Relaxed structures from a DFT study of the hcp Ru(0001) / MnP-type PdSi(010) junction

They can include metastable forms and reference structures, such as a clean host or a free molecule. Learned potentials proposed many of the starting structures, and made any amorphous part.

The stack (44 Pd, 80 Ru and 44 Si atoms), relaxed in r2SCAN under constraints:
168
Lattice="5.4958 0 0 0 18.5635 0 0 0 35" pbc="T T F"
Ru 0 1.551 6.5
Ru 2.748 1.551 6.5
Ru 1.374 3.872 6.5
Ru 4.122 3.872 6.5
Ru 0 6.192 6.5
Ru 2.748 6.192 6.5
Ru 1.374 8.513 6.5
Ru 4.122 8.513 6.5
Ru 0 10.833 6.5
Ru 2.748 10.833 6.5
Ru 1.374 13.154 6.5
Ru 4.122 13.154 6.5
Ru 0 15.474 6.5
Ru 2.748 15.474 6.5
Ru 1.374 17.795 6.5
Ru 4.122 17.795 6.5
Ru 1.374 2.316 8.627
Ru 4.122 2.316 8.627
Ru 0 4.636 8.627
Ru 2.748 4.636 8.627
Ru 1.374 6.957 8.627
Ru 4.122 6.957 8.627
Ru 0 9.277 8.627
Ru 2.748 9.277 8.627
Ru 1.374 11.598 8.627
Ru 4.122 11.598 8.627
Ru 0 13.918 8.627
Ru 2.748 13.918 8.627
Ru 1.374 16.239 8.627
Ru 4.122 16.239 8.627
Ru 0 18.559 8.627
Ru 2.748 18.559 8.627
Ru 2.728 1.551 10.732
Ru 5.489 1.552 10.723
Ru 1.364 3.884 10.733
Ru 4.114 3.882 10.727
Ru 2.758 15.467 10.742
Ru 1.376 17.782 10.735
Ru 4.116 17.787 10.747
Ru 2.737 6.199 10.76
Ru 5.491 6.205 10.754
Ru 1.375 8.522 10.76
Ru 4.121 8.524 10.756
Ru 0.005 10.829 10.766
Ru 2.761 10.837 10.771
Ru 4.127 13.147 10.774
Ru 1.383 13.155 10.774
Ru 5.494 15.468 10.764
Ru 0.003 0.001 12.834
Ru 1.322 2.342 12.844
Ru 4.1 2.329 12.816
Ru 2.72 0.003 12.858
Ru 2.731 4.628 12.854
Ru 5.468 4.646 12.858
Ru 1.363 6.978 12.899
Ru 4.103 6.973 12.87
Ru 0.027 9.267 12.929
Ru 2.741 9.28 12.914
Ru 1.396 11.594 12.903
Ru 4.157 11.609 12.926
Ru 2.8 13.922 12.927
Ru 5.482 13.915 12.885
Ru 1.403 16.217 12.869
Ru 4.106 16.228 12.896
Ru 2.692 1.627 14.874
Ru 5.413 1.575 14.897
Ru 1.325 3.899 14.936
Ru 4.09 3.87 14.919
Ru 1.331 17.769 14.93
Ru 4.126 17.83 14.948
Ru 2.708 6.141 14.999
Ru 5.457 6.167 14.984
Ru 4.112 8.532 14.998
Ru 0.069 10.83 14.981
Ru 2.772 10.855 14.974
Ru 1.43 13.151 14.985
Ru 0.043 15.492 15.015
Ru 2.752 15.488 15.01
Ru 1.395 8.551 15.119
Ru 4.163 13.106 15.202
Si 2.665 0.171 16.684
Si 3.956 6.933 16.817
Si 0.854 2.535 16.909
Si 1.348 6.686 16.891
Si 0.29 14.006 16.932
Si 4.244 16.364 16.865
Si 5.322 9.037 17.005
Si 2.556 12.666 17.035
Pd 0.065 0.093 17.228
Pd 3.896 2.298 17.201
Pd 1.347 16.253 17.39
Pd 1.764 10.337 17.462
Pd 4.473 11.237 17.476
Pd 2.181 4.395 17.621
Pd 4.957 4.9 17.569
Pd 3.099 17.849 18.764
Pd 4.537 7.408 19.144
Pd 1.759 8.036 19.067
Si 3.552 9.706 19.102
Si 0.798 11.723 19.141
Pd 1.725 14.011 19.083
Si 3.536 15.569 19.051
Pd 1.837 1.881 19.229
Pd 4.516 13.41 19.191
Si 3.769 3.511 19.283
Si 0.963 5.743 19.274
Si 0.768 18.018 19.352
Pd 4.642 1.228 19.695
Si 2.848 6.693 20.848
Si 0.054 8.751 20.892
Pd 1.837 10.353 20.915
Pd 4.577 11.093 20.917
Si 2.763 12.713 20.888
Si 0.025 14.876 20.863
Pd 1.862 16.452 20.922
Si 2.796 0.377 21.025
Si 0.196 2.739 21.046
Pd 1.986 4.293 20.977
Pd 4.699 5.06 20.96
Pd 4.644 17.224 21.052
Si 0.872 11.826 22.647
Si 0.922 18.04 22.634
Pd 4.601 1.144 22.677
Pd 1.858 1.893 22.736
Si 3.694 3.52 22.669
Si 0.924 5.729 22.696
Pd 4.577 7.342 22.692
Pd 1.83 8.051 22.675
Si 3.632 9.674 22.665
Pd 4.562 13.463 22.664
Pd 1.809 14.172 22.667
Si 3.625 15.78 22.699
Si 2.825 0.387 24.403
Si 0.078 2.589 24.403
Pd 1.884 4.214 24.403
Pd 4.631 4.949 24.403
Si 2.825 6.575 24.403
Si 0.078 8.777 24.403
Pd 1.884 10.402 24.403
Pd 4.631 11.137 24.403
Si 2.825 12.763 24.403
Si 0.078 14.965 24.403
Pd 1.884 16.59 24.403
Pd 4.631 17.325 24.403
Pd 4.592 1.121 26.134
Pd 1.844 1.856 26.134
Si 3.65 3.481 26.134
Si 0.902 5.683 26.134
Pd 4.592 7.308 26.134
Pd 1.844 8.043 26.134
Si 3.65 9.669 26.134
Si 0.902 11.871 26.134
Pd 4.592 13.496 26.134
Pd 1.844 14.231 26.134
Si 3.65 15.856 26.134
Si 0.902 18.059 26.134
Si 2.825 0.387 27.865
Si 0.078 2.589 27.865
Pd 1.884 4.214 27.865
Pd 4.631 4.949 27.865
Si 2.825 6.575 27.865
Si 0.078 8.777 27.865
Pd 1.884 10.402 27.865
Pd 4.631 11.137 27.865
Si 2.825 12.763 27.865
Si 0.078 14.965 27.865
Pd 1.884 16.59 27.865
Pd 4.631 17.325 27.865

The stack (43 Pd, 80 Ru and 43 Si atoms), relaxed in r2SCAN under constraints:
166
Lattice="5.4958 0 0 0 18.5635 0 0 0 35" pbc="T T F"
Ru 0 1.551 6.5
Ru 2.748 1.551 6.5
Ru 1.374 3.872 6.5
Ru 4.122 3.872 6.5
Ru 0 6.192 6.5
Ru 2.748 6.192 6.5
Ru 1.374 8.513 6.5
Ru 4.122 8.513 6.5
Ru 0 10.833 6.5
Ru 2.748 10.833 6.5
Ru 1.374 13.154 6.5
Ru 4.122 13.154 6.5
Ru 0 15.474 6.5
Ru 2.748 15.474 6.5
Ru 1.374 17.795 6.5
Ru 4.122 17.795 6.5
Ru 1.374 2.316 8.627
Ru 4.122 2.316 8.627
Ru 0 4.636 8.627
Ru 2.748 4.636 8.627
Ru 1.374 6.957 8.627
Ru 4.122 6.957 8.627
Ru 0 9.277 8.627
Ru 2.748 9.277 8.627
Ru 1.374 11.598 8.627
Ru 4.122 11.598 8.627
Ru 0 13.918 8.627
Ru 2.748 13.918 8.627
Ru 1.374 16.239 8.627
Ru 4.122 16.239 8.627
Ru 0 18.559 8.627
Ru 2.748 18.559 8.627
Ru 2.744 1.563 10.742
Ru 5.495 1.551 10.745
Ru 2.743 10.827 10.736
Ru 4.114 13.154 10.739
Ru 5.492 15.474 10.736
Ru 1.362 17.795 10.743
Ru 1.378 3.874 10.757
Ru 4.135 3.884 10.762
Ru 0.01 6.192 10.767
Ru 2.754 6.197 10.776
Ru 1.373 8.513 10.764
Ru 4.124 8.511 10.752
Ru 0.003 10.832 10.764
Ru 1.375 13.153 10.751
Ru 2.737 15.471 10.75
Ru 4.12 17.791 10.754
Ru 2.725 0.015 12.844
Ru 5.484 0 12.876
Ru 1.373 2.314 12.89
Ru 4.132 2.326 12.863
Ru 2.764 4.631 12.895
Ru 0.034 4.654 12.924
Ru 1.362 6.971 12.899
Ru 4.17 6.955 12.906
Ru 2.742 9.282 12.887
Ru 5.485 9.264 12.896
Ru 1.39 11.597 12.885
Ru 4.089 11.615 12.859
Ru 2.739 13.927 12.88
Ru 5.486 13.926 12.864
Ru 1.339 16.237 12.88
Ru 4.108 16.213 12.871
Ru 2.776 1.585 14.944
Ru 4.154 13.168 14.94
Ru 5.457 15.485 14.949
Ru 4.031 17.749 14.912
Ru 1.373 17.773 14.947
Ru 5.468 1.541 14.986
Ru 1.443 3.847 14.958
Ru 4.145 3.881 14.96
Ru 2.814 6.178 14.983
Ru 4.088 8.515 14.971
Ru 2.76 10.842 15.006
Ru 5.46 10.875 14.952
Ru 1.34 13.184 14.988
Ru 2.696 15.51 14.96
Ru 1.387 8.544 15.063
Ru 0.058 6.133 15.174
Si 5.33 9.384 16.827
Si 2.776 13.894 16.798
Si 5.264 18.391 16.805
Si 1.253 1.928 16.941
Si 1.712 7.071 16.913
Si 1.207 11.731 16.874
Si 3.972 5.598 17.002
Pd 2.812 0.019 17.166
Pd 4.235 11.726 17.275
Pd 0.433 4.193 17.443
Pd 2.773 9.364 17.384
Pd 1.004 16.399 17.431
Pd 3.213 3.227 17.476
Pd 3.767 15.954 17.498
Pd 0.608 0.382 19.048
Si 2.279 4.773 19.03
Pd 3.217 7.075 19.003
Si 2.478 11.136 18.996
Si 5.359 14.976 18.991
Si 5.071 2.675 19.072
Pd 0.488 6.461 19.053
Si 5.052 8.741 19.051
Pd 0.643 12.662 19.201
Pd 3.374 13.541 19.185
Si 2.513 17.272 19.157
Pd 3.35 1.103 19.508
Si 1.531 7.916 20.713
Pd 3.353 9.549 20.678
Si 4.357 11.91 20.706
Si 1.498 1.826 20.845
Pd 0.575 4.15 20.808
Si 4.266 5.78 20.775
Pd 0.628 10.249 20.793
Si 1.614 14.173 20.797
Pd 0.73 16.519 20.805
Si 4.431 18.096 20.833
Pd 3.329 3.484 20.877
Pd 3.473 15.793 20.861
Pd 3.332 1.03 22.507
Si 5.129 2.667 22.529
Pd 0.551 6.513 22.523
Pd 3.304 7.241 22.513
Si 5.116 8.856 22.505
Si 2.41 11.013 22.463
Pd 0.603 12.666 22.523
Pd 3.355 13.372 22.481
Si 5.186 15.016 22.509
Si 2.423 17.245 22.539
Pd 0.591 0.297 22.582
Si 2.366 4.908 22.554
Si 1.572 1.77 24.242
Pd 3.378 3.396 24.242
Pd 0.63 4.131 24.242
Si 4.32 5.756 24.242
Si 1.572 7.958 24.242
Pd 3.378 9.583 24.242
Pd 0.63 10.318 24.242
Si 4.32 11.944 24.242
Si 1.572 14.146 24.242
Pd 3.378 15.771 24.242
Pd 0.63 16.506 24.242
Si 4.32 18.132 24.242
Pd 0.591 0.302 25.973
Pd 3.339 1.037 25.973
Si 5.144 2.662 25.973
Si 2.397 4.864 25.973
Pd 0.591 6.49 25.973
Pd 3.339 7.225 25.973
Si 5.144 8.85 25.973
Si 2.397 11.052 25.973
Pd 0.591 12.677 25.973
Pd 3.339 13.412 25.973
Si 5.144 15.038 25.973
Si 2.397 17.24 25.973
Si 1.572 1.77 27.704
Pd 3.378 3.396 27.704
Pd 0.63 4.131 27.704
Si 4.32 5.756 27.704
Si 1.572 7.958 27.704
Pd 3.378 9.583 27.704
Pd 0.63 10.318 27.704
Si 4.32 11.944 27.704
Si 1.572 14.146 27.704
Pd 3.378 15.771 27.704
Pd 0.63 16.506 27.704
Si 4.32 18.132 27.704

The stack (46 Pd, 80 Ru and 46 Si atoms), relaxed in r2SCAN under constraints:
172
Lattice="5.4958 0 0 0 18.5635 0 0 0 35" pbc="T T F"
Ru 0 1.551 6.5
Ru 2.748 1.551 6.5
Ru 1.374 3.872 6.5
Ru 4.122 3.872 6.5
Ru 0 6.192 6.5
Ru 2.748 6.192 6.5
Ru 1.374 8.513 6.5
Ru 4.122 8.513 6.5
Ru 0 10.833 6.5
Ru 2.748 10.833 6.5
Ru 1.374 13.154 6.5
Ru 4.122 13.154 6.5
Ru 0 15.474 6.5
Ru 2.748 15.474 6.5
Ru 1.374 17.795 6.5
Ru 4.122 17.795 6.5
Ru 1.374 2.316 8.627
Ru 4.122 2.316 8.627
Ru 0 4.636 8.627
Ru 2.748 4.636 8.627
Ru 1.374 6.957 8.627
Ru 4.122 6.957 8.627
Ru 0 9.277 8.627
Ru 2.748 9.277 8.627
Ru 1.374 11.598 8.627
Ru 4.122 11.598 8.627
Ru 0 13.918 8.627
Ru 2.748 13.918 8.627
Ru 1.374 16.239 8.627
Ru 4.122 16.239 8.627
Ru 0 18.559 8.627
Ru 2.748 18.559 8.627
Ru 2.748 6.171 10.732
Ru 5.493 6.178 10.735
Ru 1.377 8.521 10.726
Ru 4.12 8.521 10.726
Ru 2.75 10.839 10.748
Ru 5.492 15.466 10.739
Ru 2.743 1.56 10.754
Ru 5.49 1.559 10.762
Ru 1.372 3.863 10.781
Ru 4.113 3.864 10.752
Ru 0.004 10.84 10.756
Ru 1.377 13.168 10.764
Ru 4.124 13.167 10.758
Ru 2.751 15.471 10.751
Ru 1.372 17.802 10.76
Ru 4.118 17.804 10.764
Ru 1.389 6.952 12.786
Ru 4.108 6.961 12.794
Ru 5.49 9.262 12.845
Ru 1.358 16.232 12.848
Ru 2.736 0.01 12.894
Ru 5.494 0.022 12.877
Ru 1.349 2.33 12.935
Ru 4.114 2.33 12.926
Ru 2.74 4.596 12.917
Ru 5.493 4.598 12.876
Ru 2.749 9.271 12.87
Ru 1.398 11.634 12.864
Ru 4.119 11.624 12.861
Ru 0.007 13.915 12.943
Ru 2.753 13.921 12.912
Ru 4.134 16.239 12.862
Ru 0.024 6.188 14.847
Ru 2.737 6.209 14.914
Ru 1.372 8.49 14.909
Ru 4.12 8.49 14.944
Ru 2.737 15.537 14.95
Ru 5.487 15.495 14.947
Ru 2.742 1.567 15.02
Ru 0.013 10.824 14.952
Ru 2.749 10.816 14.962
Ru 1.342 17.752 14.974
Ru 4.155 17.758 14.975
Ru 5.462 1.57 15.076
Ru 4.108 3.874 15.073
Ru 1.371 13.187 15.112
Ru 4.132 13.165 15.056
Ru 1.338 3.873 15.385
Si 4.283 6.07 16.828
Si 1.561 9.888 16.849
Si 4.168 10.042 16.799
Si 2.737 18.327 16.79
Si 1.214 5.897 16.9
Si 0.2 12.115 16.942
Si 0.022 18.441 16.903
Si 2.784 14.407 16.989
Si 1.137 2.093 17.151
Si 2.826 3.948 17.256
Pd 2.686 7.679 17.273
Pd 5.204 14.286 17.391
Pd 2.791 12.068 17.521
Pd 5.478 8.13 17.615
Pd 3.641 1.75 17.699
Pd 1.491 16.401 17.726
Pd 5.202 4.076 17.824
Pd 4.217 16.76 17.93
Pd 0.601 10.729 18.901
Pd 3.37 9.656 19.011
Pd 1.88 13.95 19.433
Si 2.669 4.876 19.531
Pd 4.55 6.362 19.648
Si 5.437 15.377 19.592
Pd 1.772 1.089 19.703
Si 5.398 2.595 19.672
Si 2.609 17.343 19.701
Pd 4.617 12.975 19.825
Pd 4.525 0.307 19.858
Pd 1.826 7.183 19.886
Si 5.434 8.654 19.998
Si 2.656 11.66 20.009
Si 3.466 1.825 21.344
Pd 1.684 3.46 21.345
Pd 4.427 4.148 21.413
Si 0.731 5.755 21.415
Si 3.518 8.005 21.361
Si 0.78 12.182 21.376
Si 3.492 14.339 21.393
Si 0.802 18.252 21.4
Pd 1.706 9.675 21.472
Pd 4.464 10.509 21.493
Pd 1.691 15.909 21.497
Pd 4.45 16.619 21.476
Pd 4.518 0.437 23.145
Si 5.452 2.771 23.138
Si 2.68 4.927 23.102
Pd 1.759 7.281 23.144
Si 5.447 8.939 23.134
Pd 4.513 12.834 23.149
Pd 1.771 1.143 23.177
Pd 4.5 6.573 23.153
Si 2.688 11.191 23.154
Pd 1.771 13.541 23.194
Si 5.437 15.157 23.166
Si 2.694 17.377 23.173
Si 3.522 1.88 24.876
Pd 1.716 3.505 24.876
Pd 4.464 4.24 24.876
Si 0.774 5.865 24.876
Si 3.522 8.068 24.876
Pd 1.716 9.693 24.876
Pd 4.464 10.428 24.876
Si 0.774 12.053 24.876
Si 3.522 14.256 24.876
Pd 1.716 15.881 24.876
Pd 4.464 16.616 24.876
Si 0.774 18.241 24.876
Pd 4.504 0.411 26.607
Pd 1.756 1.146 26.607
Si 5.446 2.772 26.607
Si 2.698 4.974 26.607
Pd 4.504 6.599 26.607
Pd 1.756 7.334 26.607
Si 5.446 8.959 26.607
Si 2.698 11.162 26.607
Pd 4.504 12.787 26.607
Pd 1.756 13.522 26.607
Si 5.446 15.147 26.607
Si 2.698 17.349 26.607
Si 3.522 1.88 28.338
Pd 1.716 3.505 28.338
Pd 4.464 4.24 28.338
Si 0.774 5.865 28.338
Si 3.522 8.068 28.338
Pd 1.716 9.693 28.338
Pd 4.464 10.428 28.338
Si 0.774 12.053 28.338
Si 3.522 14.256 28.338
Pd 1.716 15.881 28.338
Pd 4.464 16.616 28.338
Si 0.774 18.241 28.338

The stack (42 Pd, 80 Ru and 42 Si atoms), relaxed in r2SCAN under constraints:
164
Lattice="5.4958 0 0 0 18.5635 0 0 0 35" pbc="T T F"
Ru 0 1.551 6.5
Ru 2.748 1.551 6.5
Ru 1.374 3.872 6.5
Ru 4.122 3.872 6.5
Ru 0 6.192 6.5
Ru 2.748 6.192 6.5
Ru 1.374 8.513 6.5
Ru 4.122 8.513 6.5
Ru 0 10.833 6.5
Ru 2.748 10.833 6.5
Ru 1.374 13.154 6.5
Ru 4.122 13.154 6.5
Ru 0 15.474 6.5
Ru 2.748 15.474 6.5
Ru 1.374 17.795 6.5
Ru 4.122 17.795 6.5
Ru 1.374 2.316 8.627
Ru 4.122 2.316 8.627
Ru 0 4.636 8.627
Ru 2.748 4.636 8.627
Ru 1.374 6.957 8.627
Ru 4.122 6.957 8.627
Ru 0 9.277 8.627
Ru 2.748 9.277 8.627
Ru 1.374 11.598 8.627
Ru 4.122 11.598 8.627
Ru 0 13.918 8.627
Ru 2.748 13.918 8.627
Ru 1.374 16.239 8.627
Ru 4.122 16.239 8.627
Ru 0 18.559 8.627
Ru 2.748 18.559 8.627
Ru 0.002 1.551 10.734
Ru 2.754 1.553 10.743
Ru 4.137 3.867 10.744
Ru 5.489 6.202 10.749
Ru 2.747 15.468 10.73
Ru 1.387 17.794 10.736
Ru 4.112 17.787 10.747
Ru 1.37 3.871 10.751
Ru 2.751 6.2 10.767
Ru 1.37 8.514 10.773
Ru 4.117 8.514 10.776
Ru 2.731 10.841 10.764
Ru 5.493 10.831 10.755
Ru 1.368 13.15 10.772
Ru 4.114 13.159 10.77
Ru 5.493 15.48 10.762
Ru 2.767 4.612 12.834
Ru 0.012 18.554 12.83
Ru 2.764 0.03 12.874
Ru 1.376 2.301 12.866
Ru 4.142 2.298 12.871
Ru 0.012 4.651 12.882
Ru 1.359 6.944 12.903
Ru 4.123 6.966 12.917
Ru 2.754 9.284 12.908
Ru 5.465 9.276 12.898
Ru 1.334 11.613 12.916
Ru 4.107 11.6 12.888
Ru 0.019 13.946 12.881
Ru 2.703 13.934 12.919
Ru 1.402 16.244 12.875
Ru 4.093 16.221 12.893
Ru 0.025 1.557 14.941
Ru 4.162 3.847 14.89
Ru 1.383 3.873 14.946
Ru 2.739 10.871 14.947
Ru 1.388 17.843 14.888
Ru 2.775 1.596 14.977
Ru 2.737 6.103 14.987
Ru 5.489 6.146 14.965
Ru 1.388 8.481 14.98
Ru 5.417 10.822 14.96
Ru 4.088 13.177 14.964
Ru 2.718 15.519 14.966
Ru 0.01 15.624 15.005
Ru 4.164 17.826 14.951
Ru 4.054 8.511 15.147
Ru 1.342 13.14 15.156
Si 5.272 14.213 16.829
Si 2.827 0.16 16.884
Si 0.096 2.91 16.922
Si 2.513 7.426 16.882
Si 0.221 8.914 16.972
Si 2.983 12.736 16.994
Pd 1.11 5.207 17.313
Pd 3.843 16.458 17.303
Pd 3.78 4.447 17.391
Pd 3.869 10.416 17.372
Pd 1.127 11.213 17.353
Pd 1.021 17.194 17.392
Pd 1.141 1.217 18.694
Pd 3.89 1.866 18.689
Si 2.039 3.506 18.742
Si 4.782 18.137 18.755
Si 4.882 5.844 18.882
Pd 3.924 8.089 18.876
Si 2.107 9.76 18.946
Si 4.872 11.886 18.934
Pd 1.186 13.554 18.853
Pd 3.936 14.166 18.931
Si 2.139 15.801 18.879
Pd 1.177 7.48 18.95
Si 2.895 0.482 20.464
Si 0.142 2.596 20.47
Pd 3.848 4.245 20.48
Pd 1.109 4.982 20.534
Si 0.191 15.029 20.543
Pd 3.858 16.656 20.542
Pd 1.1 17.4 20.474
Si 2.936 6.61 20.559
Si 0.158 8.863 20.638
Si 2.906 12.796 20.629
Pd 3.844 10.448 20.656
Pd 1.097 11.208 20.668
Si 4.834 5.692 22.249
Si 2.083 15.953 22.248
Pd 1.148 1.187 22.26
Pd 3.895 1.894 22.26
Si 2.103 3.536 22.254
Pd 1.151 7.337 22.296
Pd 3.902 8.069 22.327
Si 2.085 9.687 22.33
Si 4.829 11.963 22.328
Pd 1.154 13.582 22.326
Pd 3.899 14.309 22.296
Si 4.851 18.11 22.255
Si 2.908 0.441 24.011
Si 0.16 2.643 24.011
Pd 3.85 4.268 24.011
Pd 1.102 5.003 24.011
Si 2.908 6.629 24.011
Si 0.16 8.831 24.011
Pd 3.85 10.456 24.011
Pd 1.102 11.191 24.011
Si 2.908 12.816 24.011
Si 0.16 15.019 24.011
Pd 3.85 16.644 24.011
Pd 1.102 17.379 24.011
Pd 1.141 1.174 25.742
Pd 3.889 1.909 25.742
Si 2.083 3.535 25.742
Si 4.831 5.737 25.742
Pd 1.141 7.362 25.742
Pd 3.889 8.097 25.742
Si 2.083 9.722 25.742
Si 4.831 11.925 25.742
Pd 1.141 13.55 25.742
Pd 3.889 14.285 25.742
Si 2.083 15.91 25.742
Si 4.831 18.113 25.742
Si 2.908 0.441 27.473
Si 0.16 2.643 27.473
Pd 3.85 4.268 27.473
Pd 1.102 5.003 27.473
Si 2.908 6.629 27.473
Si 0.16 8.831 27.473
Pd 3.85 10.456 27.473
Pd 1.102 11.191 27.473
Si 2.908 12.816 27.473
Si 0.16 15.019 27.473
Pd 3.85 16.644 27.473
Pd 1.102 17.379 27.473

One of the parted halves (80 Ru atoms), relaxed in r2SCAN with the first 32 atoms held:
80
Lattice="5.4958 0 0 0 18.5635 0 0 0 35" pbc="T T F"
Ru 0 1.551 6.5
Ru 2.748 1.551 6.5
Ru 1.374 3.872 6.5
Ru 4.122 3.872 6.5
Ru 0 6.192 6.5
Ru 2.748 6.192 6.5
Ru 1.374 8.513 6.5
Ru 4.122 8.513 6.5
Ru 0 10.833 6.5
Ru 2.748 10.833 6.5
Ru 1.374 13.154 6.5
Ru 4.122 13.154 6.5
Ru 0 15.474 6.5
Ru 2.748 15.474 6.5
Ru 1.374 17.795 6.5
Ru 4.122 17.795 6.5
Ru 1.374 2.316 8.627
Ru 4.122 2.316 8.627
Ru 0 4.636 8.627
Ru 2.748 4.636 8.627
Ru 1.374 6.957 8.627
Ru 4.122 6.957 8.627
Ru 0 9.277 8.627
Ru 2.748 9.277 8.627
Ru 1.374 11.598 8.627
Ru 4.122 11.598 8.627
Ru 0 13.918 8.627
Ru 2.748 13.918 8.627
Ru 1.374 16.239 8.627
Ru 4.122 16.239 8.627
Ru 0 18.559 8.627
Ru 2.748 18.559 8.627
Ru 2.747 1.551 10.755
Ru 5.495 1.552 10.755
Ru 1.374 3.872 10.755
Ru 4.121 3.872 10.755
Ru 0 6.193 10.755
Ru 2.747 6.192 10.755
Ru 1.373 8.513 10.756
Ru 4.121 8.513 10.755
Ru 0 10.833 10.755
Ru 2.747 10.833 10.755
Ru 1.373 13.154 10.755
Ru 4.121 13.154 10.755
Ru 2.747 15.474 10.755
Ru 5.495 15.474 10.755
Ru 1.373 17.795 10.755
Ru 4.121 17.795 10.756
Ru 1.374 2.318 12.899
Ru 4.122 2.318 12.9
Ru 0.001 4.638 12.9
Ru 2.748 4.639 12.9
Ru 1.374 6.959 12.901
Ru 4.122 6.958 12.899
Ru 2.749 9.279 12.899
Ru 5.495 9.279 12.901
Ru 1.375 11.6 12.9
Ru 4.121 11.599 12.9
Ru 0 13.92 12.9
Ru 2.748 13.92 12.901
Ru 1.373 16.24 12.899
Ru 4.122 16.24 12.9
Ru 0 18.561 12.9
Ru 2.748 18.562 12.901
Ru 0 1.558 14.946
Ru 2.748 1.559 14.946
Ru 1.374 3.878 14.946
Ru 4.122 3.878 14.946
Ru 0.002 6.201 14.946
Ru 2.748 6.198 14.946
Ru 1.374 8.521 14.946
Ru 4.122 8.517 14.946
Ru 2.749 10.838 14.947
Ru 5.495 10.842 14.946
Ru 1.374 13.16 14.946
Ru 4.12 13.16 14.947
Ru 0 15.479 14.946
Ru 2.747 15.482 14.946
Ru 1.373 17.799 14.946
Ru 4.122 17.802 14.946

One of the parted halves (42 Pd and 42 Si atoms), relaxed in r2SCAN with the first 36 atoms held:
84
Lattice="5.4958 0 0 0 18.5635 0 0 0 35" pbc="T T F"
Si 1.136 1.962 24.457
Pd 4.826 3.587 24.457
Pd 2.078 4.322 24.457
Si 3.884 5.947 24.457
Si 1.136 8.149 24.457
Pd 4.826 9.775 24.457
Pd 2.078 10.51 24.457
Si 3.884 12.135 24.457
Si 1.136 14.337 24.457
Pd 4.826 15.963 24.457
Pd 2.078 16.698 24.457
Si 3.884 18.323 24.457
Pd 2.118 0.493 26.188
Pd 4.866 1.228 26.188
Si 3.06 2.853 26.188
Si 0.312 5.056 26.188
Pd 2.118 6.681 26.188
Pd 4.866 7.416 26.188
Si 3.06 9.041 26.188
Si 0.312 11.243 26.188
Pd 2.118 12.869 26.188
Pd 4.866 13.604 26.188
Si 3.06 15.229 26.188
Si 0.312 17.431 26.188
Si 1.136 1.962 27.919
Pd 4.826 3.587 27.919
Pd 2.078 4.322 27.919
Si 3.884 5.947 27.919
Si 1.136 8.149 27.919
Pd 4.826 9.775 27.919
Pd 2.078 10.51 27.919
Si 3.884 12.135 27.919
Si 1.136 14.337 27.919
Pd 4.826 15.963 27.919
Pd 2.078 16.698 27.919
Si 3.884 18.323 27.919
Si 1.146 2.076 17.655
Si 3.893 5.828 17.663
Si 1.146 8.269 17.654
Pd 2.051 10.516 17.749
Si 3.894 12.021 17.661
Si 1.148 14.453 17.653
Si 3.894 18.205 17.664
Pd 4.798 3.581 17.758
Pd 2.05 4.323 17.753
Pd 4.798 9.773 17.754
Pd 4.799 15.957 17.757
Pd 2.051 16.7 17.752
Pd 2.123 0.507 19.311
Pd 4.871 1.21 19.31
Si 3.076 2.832 19.262
Si 0.333 5.073 19.261
Pd 2.122 6.697 19.307
Pd 4.871 7.4 19.303
Si 3.076 9.024 19.258
Si 0.334 11.261 19.259
Pd 2.122 12.885 19.309
Pd 4.872 13.587 19.308
Si 3.076 15.21 19.263
Si 0.334 17.447 19.262
Si 1.142 1.977 21.002
Pd 4.822 3.593 21.036
Pd 2.075 4.316 21.039
Si 3.888 5.933 21
Si 1.142 8.165 21
Pd 4.822 9.781 21.033
Pd 2.075 10.503 21.04
Si 3.888 12.12 21.001
Si 1.142 14.352 21.002
Pd 4.822 15.968 21.036
Pd 2.075 16.691 21.042
Si 3.887 18.306 21.003
Pd 2.134 0.504 22.732
Pd 4.882 1.219 22.729
Si 3.065 2.849 22.741
Si 0.316 5.062 22.74
Pd 2.134 6.692 22.731
Pd 4.882 7.406 22.729
Si 3.066 9.036 22.741
Si 0.315 11.248 22.74
Pd 2.135 12.879 22.733
Pd 4.882 13.594 22.73
Si 3.066 15.223 22.742
Si 0.315 17.437 22.74
